Relaxed structures from a DFT study of the aqueous equilibrium [Ni(C2H7NO)(H2O)4]²⁺ + C2H7NO ⇌ [Ni(C2H7NO)2(H2O)2]²⁺ + 2 H2O; ligand, in any protonation state: ethanolamine

They can include metastable forms and fragments. Learned potentials proposed many of the starting structures.

A dissolved species (4 C, 20 H, 2 N, 1 Ni and 5 O atoms, charge +2, triplet), relaxed in B3LYP-D4 in a continuum of water:
32
pbc="F F F"
Ni -0.22 -0.446 0.082
N -1.079 0.13 1.893
C -1.141 -1.045 2.788
C 0.149 -1.833 2.675
O 0.331 -2.134 1.276
H -2.012 0.53 1.771
H -0.503 0.865 2.313
H -1.988 -1.671 2.469
H -1.307 -0.758 3.839
H 0.088 -2.766 3.254
H 1.005 -1.239 3.035
N -0.904 1.181 -1.05
C -0.048 2.344 -1.383
C 0.973 2.061 -2.468
O 1.958 1.109 -2.025
H -1.708 1.523 -0.518
H -1.304 0.805 -1.916
H -0.671 3.177 -1.748
H 0.454 2.684 -0.466
H 0.472 1.672 -3.372
H 1.473 3.006 -2.728
O 0.792 -1.309 -1.568
O 1.617 0.487 0.61
O -2.007 -1.476 -0.458
H 1.226 -2.474 1.119
H 2.741 1.161 -2.596
H 0.197 -1.626 -2.266
H 1.302 -0.564 -1.966
H 2.04 0.776 -0.229
H 2.232 -0.143 1.017
H -2.097 -2.319 0.016
H -2.061 -1.708 -1.399

A dissolved species (4 C, 22 H, 2 N, 1 Ni and 6 O atoms, charge +2, triplet), relaxed in B3LYP-D4 in a continuum of water:
35
pbc="F F F"
Ni 0.02 0.975 0.246
N -1.053 -0.697 -0.434
C -0.877 -1.235 -1.801
C -1.676 -0.487 -2.851
O -1.247 0.882 -2.955
H -0.834 -1.428 0.248
H -2.045 -0.493 -0.279
H 0.194 -1.221 -2.051
H -1.211 -2.285 -1.843
H -2.75 -0.51 -2.596
H -1.538 -0.99 -3.82
N 1.719 -0.025 0.998
C 1.806 -1.492 1.186
C 1.097 -1.987 2.431
O -0.321 -1.79 2.329
H 2.461 0.254 0.353
H 1.96 0.435 1.881
H 1.405 -1.99 0.291
H 2.861 -1.796 1.282
H 1.482 -1.457 3.321
H 1.312 -3.06 2.55
O 1.024 1.394 -1.589
O -1.014 0.784 2.08
O 0.833 2.822 0.968
O -1.589 2.168 -0.526
H -1.595 1.271 -3.772
H -0.763 -2.283 3.037
H 0.357 1.264 -2.304
H 1.759 0.804 -1.815
H -0.824 -0.148 2.363
H -0.655 1.352 2.779
H 1.567 3.144 0.42
H 1.182 2.801 1.874
H -1.373 3.113 -0.527
H -1.673 1.913 -1.472

A dissolved species (4 C, 18 H, 2 N, 1 Ni and 4 O atoms, charge +2, triplet), relaxed in B3LYP-D4 in a continuum of water:
29
pbc="F F F"
Ni 0.285 -0.286 -0.375
N 0.133 -0.394 1.699
C 1.458 -0.1 2.285
C 2.092 1.055 1.535
O 2.096 0.69 0.139
H -0.555 0.294 2.015
H -0.203 -1.305 2.02
H 2.084 -0.999 2.18
H 1.392 0.147 3.356
H 1.508 1.98 1.669
H 3.123 1.225 1.879
N -1.579 -1.091 -0.809
C -2.599 -0.059 -0.522
C -2.119 1.285 -1.033
O -0.827 1.525 -0.434
H -1.616 -1.36 -1.796
H -1.774 -1.94 -0.274
H -2.739 -0.014 0.569
H -3.571 -0.3 -0.981
H -2.818 2.084 -0.745
H -2.014 1.274 -2.13
O 0.784 0.034 -2.418
O 1.331 -2.118 -0.52
H 2.19 -2.091 -0.067
H 1.066 -0.779 -2.868
H -0.388 2.27 -0.874
H 0.86 -2.869 -0.123
H 2.333 1.453 -0.411
H 0.065 0.388 -2.966

A dissolved species (4 C, 20 H, 2 N, 1 Ni and 5 O atoms, charge +2, triplet), relaxed in B3LYP-D4 in a continuum of water:
32
pbc="F F F"
Ni -0.069 -0.403 -0.778
N -1.428 -1.169 0.631
C -1.28 -0.927 2.086
C -1.681 0.47 2.519
O -0.795 1.461 1.965
H -2.374 -0.899 0.344
H -1.386 -2.179 0.475
H -0.237 -1.129 2.369
H -1.918 -1.626 2.652
H -2.714 0.689 2.199
H -1.64 0.518 3.617
N 1.355 0.366 -2.099
C 2.597 0.618 -1.338
C 2.245 1.243 -0.002
O 1.302 0.37 0.648
H 1.004 1.239 -2.501
H 1.541 -0.26 -2.884
H 3.292 1.275 -1.883
H 3.098 -0.348 -1.176
H 1.786 2.235 -0.144
H 3.144 1.352 0.624
O -1.335 -1.167 -2.298
O -1.071 1.482 -0.756
O 0.997 -2.256 -0.806
H -0.877 2.288 2.465
H 0.769 0.873 1.305
H -2.208 -0.743 -2.328
H -0.98 -1.077 -3.197
H -1.113 1.708 0.203
H -1.993 1.422 -1.049
H 1.54 -2.383 -0.011
H 0.429 -3.042 -0.852

A dissolved species (4 C, 22 H, 2 N, 1 Ni and 6 O atoms, charge +2, triplet), relaxed in B3LYP-D4 in a continuum of water:
35
pbc="F F F"
Ni -0.343 0.448 0.213
N 1.222 1.72 0.839
C 2.076 1.464 2.022
C 3.008 0.275 1.875
O 2.29 -0.972 1.875
H 0.763 2.624 0.971
H 1.829 1.846 0.023
H 2.715 2.342 2.217
H 1.428 1.331 2.901
H 3.59 0.359 0.941
H 3.712 0.287 2.721
N -1.926 -0.855 -0.331
C -2.553 -0.891 -1.672
C -1.718 -1.625 -2.703
O -0.459 -0.964 -2.9
H -2.65 -0.608 0.349
H -1.64 -1.805 -0.076
H -2.744 0.141 -1.999
H -3.526 -1.408 -1.624
H -1.537 -2.664 -2.375
H -2.279 -1.654 -3.65
O -0.327 -0.535 2.1
O -0.446 1.451 -1.658
O 1.141 -0.772 -0.639
O -1.749 1.857 0.997
H 0.784 -1.311 -1.37
H 0.294 2.05 -1.843
H 0.597 -0.872 2.206
H -2.489 2.043 0.397
H -0.06 -1.262 -3.731
H 1.574 -1.337 0.027
H -0.904 -1.309 2.19
H -0.374 0.725 -2.323
H 2.863 -1.678 2.209
H -2.162 1.559 1.824

A dissolved species (4 C, 22 H, 2 N, 1 Ni and 6 O atoms, charge +2, triplet), relaxed in B3LYP-D4 in a continuum of water:
35
pbc="F F F"
Ni -0.015 -0.078 -0.61
N 1.725 1.024 -1.047
C 3.095 0.47 -0.952
C 3.593 0.306 0.471
O 2.832 -0.691 1.177
H 1.678 1.889 -0.501
H 1.567 1.316 -2.015
H 3.81 1.139 -1.46
H 3.119 -0.496 -1.477
H 3.525 1.266 1.012
H 4.65 0.001 0.436
N -2.933 1.141 1.078
C -3.622 -0.155 0.857
C -2.657 -1.325 0.842
O -1.754 -1.303 -0.271
H -2.155 1.365 0.258
H -2.455 1.15 1.986
H -4.16 -0.089 -0.1
H -4.361 -0.315 1.657
H -2.032 -1.33 1.745
H -3.238 -2.259 0.817
O 1.047 -1.922 -0.492
O -0.382 -0.551 -2.657
O -1.206 1.536 -0.751
O 0.257 0.135 1.484
H 3.33 -0.993 1.953
H -3.611 1.91 1.094
H -2.246 -1.412 -1.1
H 0.465 -2.596 -0.109
H 1.777 -1.796 0.153
H -0.67 0.231 -3.156
H 0.39 -0.892 -3.137
H -0.73 2.36 -0.571
H 0.162 1.059 1.761
H 1.206 -0.095 1.627

A dissolved species (4 C, 20 H, 2 N, 1 Ni and 5 O atoms, charge +2, triplet), relaxed in B3LYP-D4 in a continuum of water:
32
pbc="F F F"
Ni -0.468 0.502 -0.629
N 0.54 1.111 1.08
C -0.081 2.365 1.56
C -1.588 2.264 1.43
O -1.864 1.931 0.052
H 1.538 1.252 0.913
H 0.468 0.384 1.797
H 0.291 3.189 0.936
H 0.184 2.581 2.607
H -2.068 3.221 1.685
H -1.989 1.472 2.083
N 0.546 -2.597 1.089
C 1.499 -2.838 -0.005
C 1.998 -1.554 -0.645
O 0.976 -0.829 -1.356
H 0.201 -3.488 1.453
H -0.704 -1.689 0.664
H 1.001 -3.455 -0.771
H 2.387 -3.4 0.337
H 2.81 -1.79 -1.349
H 2.392 -0.862 0.112
O 0.484 2.029 -1.749
O -1.447 -1.048 0.323
O -1.661 0.099 -2.322
H -2.795 1.677 -0.053
H 1.019 -2.137 1.872
H 0.632 -1.372 -2.083
H -0.132 2.656 -2.162
H 1.024 1.682 -2.478
H -1.931 -0.757 1.111
H -1.219 0.194 -3.181
H -2.043 -0.794 -2.324

A dissolved species (4 C, 16 H, 2 N, 1 Ni and 3 O atoms, charge +2, singlet), relaxed in B3LYP-D4 in a continuum of water:
26
pbc="F F F"
Ni 0.325 -0.304 -0.521
N -0.71 -1.704 0.262
C -1.906 -1.966 -0.583
C -1.465 -1.888 -2.025
O -0.719 -0.642 -2.103
H -0.117 -2.542 0.313
H -0.992 -1.493 1.225
H -2.341 -2.949 -0.353
H -2.648 -1.186 -0.365
H -2.316 -1.845 -2.717
H -0.799 -2.721 -2.295
N 1.306 0.005 1.09
C 0.732 0.984 2.055
C 0.258 2.258 1.385
O 1.326 2.805 0.596
H 1.46 -0.883 1.579
H 2.242 0.317 0.811
H -0.125 0.513 2.556
H 1.499 1.208 2.813
H -0.614 2.055 0.738
H -0.048 2.974 2.163
O 1.26 1.112 -1.432
H -0.266 -0.54 -2.959
H 1.104 3.714 0.339
H 1.422 1.87 -0.797
H 2.131 0.848 -1.776

A dissolved species (4 C, 18 H, 2 N, 1 Ni and 4 O atoms, charge +2, singlet), relaxed in B3LYP-D4 in a continuum of water:
29
pbc="F F F"
Ni 1.012 -0.457 -0.469
N 0.85 1.45 -0.637
C -0.094 2.145 0.293
C 0.524 2.527 1.621
O 0.835 1.357 2.392
H 1.788 1.857 -0.54
H 0.57 1.676 -1.595
H -0.427 3.075 -0.191
H -0.976 1.507 0.439
H -0.202 3.147 2.169
H 1.439 3.123 1.459
N -0.258 -0.746 -1.884
C -1.703 -0.73 -1.52
C -1.995 -1.537 -0.271
O -1.478 -2.867 -0.434
H -0.109 -0.072 -2.641
H -0.029 -1.653 -2.304
H -2.278 -1.118 -2.375
H -2.005 0.311 -1.343
H -3.084 -1.568 -0.114
H -1.53 -1.065 0.612
O 1.121 -2.376 -0.293
O 2.321 -0.155 0.906
H 2.713 -0.934 1.334
H 1.565 -2.717 0.501
H -1.812 -3.43 0.282
H 1.87 0.383 1.629
H 0.195 -2.761 -0.286
H 1.176 1.626 3.259

A dissolved species (4 C, 14 H, 2 N, 1 Ni and 2 O atoms, charge +2, singlet), relaxed in B3LYP-D4 in a continuum of water:
23
pbc="F F F"
Ni 0.036 0.021 0.096
N -0.586 -1.587 -0.712
C -0.847 -2.592 0.354
C 0.275 -2.483 1.359
O 0.371 -1.058 1.647
H 0.147 -1.922 -1.351
H -1.424 -1.446 -1.286
H -0.904 -3.605 -0.067
H -1.809 -2.343 0.822
H 0.054 -3.024 2.289
H 1.233 -2.825 0.941
N -0.359 1.125 -1.405
C 0.435 2.379 -1.3
C 0.4 2.815 0.145
O 0.745 1.615 0.898
H -0.178 0.659 -2.3
H -1.366 1.334 -1.388
H 1.464 2.152 -1.61
H 0.026 3.159 -1.958
H -0.604 3.146 0.448
H 1.138 3.599 0.361
H 1.169 -0.852 2.166
H 0.587 1.736 1.851

A dissolved species (4 C, 14 H, 2 N, 1 Ni and 2 O atoms, charge +2, singlet), relaxed in B3LYP-D4 in a continuum of water:
23
pbc="F F F"
Ni 0 -0.106 -0.014
N -0.585 0.944 1.463
C -1.208 0.05 2.477
C -2.029 -0.975 1.732
O -1.129 -1.482 0.705
H -1.272 1.623 1.112
H 0.172 1.492 1.885
H -1.832 0.625 3.176
H -0.399 -0.438 3.037
H -2.341 -1.806 2.378
H -2.905 -0.523 1.245
N 1.133 1.243 -0.738
C 2.073 0.617 -1.708
C 1.295 -0.409 -2.495
O 0.596 -1.189 -1.481
H 0.535 1.932 -1.212
H 1.651 1.758 -0.018
H 2.876 0.134 -1.133
H 2.514 1.375 -2.372
H 1.95 -1.075 -3.072
H 0.551 0.059 -3.157
H -1.595 -2.052 0.068
H -0.052 -1.797 -1.878

A dissolved species (4 C, 18 H, 2 N, 1 Ni and 4 O atoms, charge +2, singlet), relaxed in B3LYP-D4 in a continuum of water:
29
pbc="F F F"
Ni 0.635 0.867 0.64
N -1.052 1.663 1.149
C -2.226 1.157 0.389
C -2.573 -0.282 0.715
O -1.472 -1.148 0.388
H -0.967 2.671 0.989
H -1.213 1.547 2.155
H -3.104 1.777 0.626
H -2.012 1.271 -0.683
H -2.814 -0.386 1.787
H -3.461 -0.565 0.129
N 2.249 -0.02 0.051
C 1.994 -1.32 -0.628
C 1.31 -1.162 -1.979
O 0.07 -0.451 -1.926
H 2.848 -0.185 0.867
H 2.796 0.59 -0.567
H 2.952 -1.841 -0.79
H 1.386 -1.938 0.047
H 1.16 -2.167 -2.405
H 1.955 -0.594 -2.667
O 0.452 -0.331 2.131
O 0.576 1.961 -0.938
H 1.233 -0.836 2.412
H 1.416 2.366 -1.214
H -0.529 -0.847 -1.255
H -1.773 -2.07 0.412
H -0.196 -0.985 1.771
H 0.356 1.255 -1.606

A dissolved species (4 C, 16 H, 2 N, 1 Ni and 3 O atoms, charge +2, singlet), relaxed in B3LYP-D4 in a continuum of water:
26
pbc="F F F"
Ni -0.111 -0.263 -0.644
N -1.052 -0.993 0.849
C -1.085 -0.177 2.095
C -1.409 1.285 1.828
O -2.579 1.463 1.021
H -0.684 -1.922 1.076
H -2.014 -1.16 0.534
H -1.829 -0.621 2.776
H -0.099 -0.237 2.576
H -0.591 1.767 1.273
H -1.523 1.807 2.791
N 1.575 -0.943 -0.057
C 2.522 -0.966 -1.204
C 2.306 0.303 -1.993
O 0.865 0.374 -2.176
H 1.919 -0.313 0.679
H 1.511 -1.873 0.37
H 3.561 -1.044 -0.853
H 2.285 -1.846 -1.817
H 2.795 0.269 -2.976
H 2.639 1.192 -1.436
O -1.702 0.597 -1.307
H -3.362 1.111 1.475
H 0.588 1.236 -2.532
H -2.239 0.95 -0.539
H -2.287 0.005 -1.81

A dissolved species with 12 outer waters (4 C, 42 H, 2 N, 1 Ni and 16 O atoms, charge +2, triplet), relaxed in B3LYP-D4 in a continuum of water:
65
pbc="F F F"
Ni -0.332 0.545 0.812
N -0.305 0.316 2.896
C 1.037 0.655 3.416
C 1.598 1.828 2.636
O 1.589 1.44 1.25
H -1.006 0.949 3.289
H -0.571 -0.626 3.186
H 1.687 -0.221 3.276
H 1.016 0.897 4.49
H 0.977 2.728 2.769
H 2.626 2.052 2.957
N -2.289 -0.146 0.599
C -3.215 0.918 1.038
C -2.702 2.258 0.547
O -1.355 2.397 1.018
H -2.493 -0.403 -0.373
H -2.434 -0.993 1.151
H -3.248 0.917 2.138
H -4.239 0.752 0.667
H -3.326 3.077 0.939
H -2.718 2.299 -0.555
O 0.027 0.979 -1.236
O 0.476 -1.337 0.461
H 1.365 -1.418 0.034
H 0.447 0.234 -1.738
H -0.952 3.236 0.665
H 0.443 -2.036 1.16
H 1.765 2.2 0.642
H -0.738 1.243 -1.8
O 2.883 -1.794 -0.747
H 3.428 -1.145 -0.239
H 2.965 -2.661 -0.282
O 0.371 -3.573 1.957
H 0.188 -3.702 2.899
H -0.372 -4.007 1.46
O -0.963 -2.605 -1.54
H -1.725 -2.049 -1.827
H -0.54 -2.104 -0.805
O 1.719 3.077 -0.874
H 2.487 3.17 -1.456
H 1.169 2.338 -1.234
O 0.206 0.535 -4.816
H 0.852 1.21 -5.072
H 0.662 -0.016 -4.14
O -0.286 4.654 0.057
H 0.537 4.265 -0.322
H 0.01 5.238 0.771
O -1.809 1.382 -3.2
H -2.253 2.196 -3.478
H -1.129 1.174 -3.892
O -1.519 -4.599 0.289
H -2.439 -4.538 0.587
H -1.434 -3.925 -0.431
O 4.025 0.142 0.789
H 3.166 0.595 0.944
H 4.579 0.798 0.34
O 2.76 -4.172 0.642
H 3.472 -4.344 1.276
H 1.957 -4.018 1.192
O -2.998 -0.893 -2.277
H -3.78 -1.169 -2.777
H -2.67 -0.069 -2.709
O 1.101 -1.069 -2.732
H 0.396 -1.723 -2.533
H 1.85 -1.339 -2.153

A dissolved species with 12 outer waters (4 C, 44 H, 2 N, 1 Ni and 17 O atoms, charge +2, triplet), relaxed in B3LYP-D4 in a continuum of water:
68
pbc="F F F"
Ni -0.645 0.713 -0.078
N -1.668 1.705 1.441
C -2.125 0.704 2.425
C -0.998 -0.264 2.727
O -0.531 -0.81 1.476
H -2.473 2.216 1.069
H -1.056 2.391 1.889
H -2.974 0.161 1.986
H -2.468 1.169 3.363
H -1.351 -1.078 3.378
H -0.162 0.252 3.223
N -0.845 2.212 -1.543
C 0.205 3.213 -1.841
C 1.385 2.636 -2.603
O 2.056 1.646 -1.821
H -1.686 2.714 -1.247
H -1.117 1.74 -2.411
H -0.212 4.028 -2.455
H 0.546 3.653 -0.892
H 1.04 2.187 -3.551
H 2.079 3.456 -2.845
O 0.545 -0.515 -1.354
O 1.245 1.381 0.7
O -2.458 -0.095 -0.794
H 0.426 -1.044 1.566
H 3.016 1.546 -2.058
H 0.118 -0.933 -2.142
H 1.205 0.136 -1.7
H 1.731 1.664 -0.113
H 1.69 0.542 0.964
H -2.557 -1.03 -0.486
H -2.504 -0.111 -1.787
O -0.564 -1.999 -3.372
H 0.031 -2.267 -4.088
H -0.645 -2.786 -2.765
O 2.195 -1.021 1.568
H 2.274 -1.898 1.14
H 2.457 -1.05 2.521
O -4.219 -3.625 1.912
H -3.878 -4.253 2.569
H -4.68 -2.952 2.439
O 2.776 -0.362 4.116
H 2.428 0.543 3.924
H 2.213 -0.705 4.827
O -0.666 -3.937 -1.493
H 0.212 -3.734 -1.103
H -1.303 -3.537 -0.853
O -2.272 -2.569 0.277
H -1.612 -2.109 0.843
H -2.951 -2.943 0.886
O -2.418 -0.028 -3.475
H -3.237 -0.276 -3.93
H -1.805 -0.793 -3.591
O 1.794 2.13 3.362
H 1.609 2.036 2.402
H 2.448 2.842 3.426
O 1.757 -2.861 -0.443
H 1.417 -2.003 -0.793
H 2.516 -3.082 -1.004
O -4.345 1.867 -0.223
H -3.759 1.096 -0.395
H -5.058 1.518 0.331
O 4.664 -0.048 0.434
H 3.803 -0.334 0.81
H 5.054 0.522 1.114
O 4.667 1.187 -2.022
H 4.947 0.534 -2.682
H 4.696 0.712 -1.154
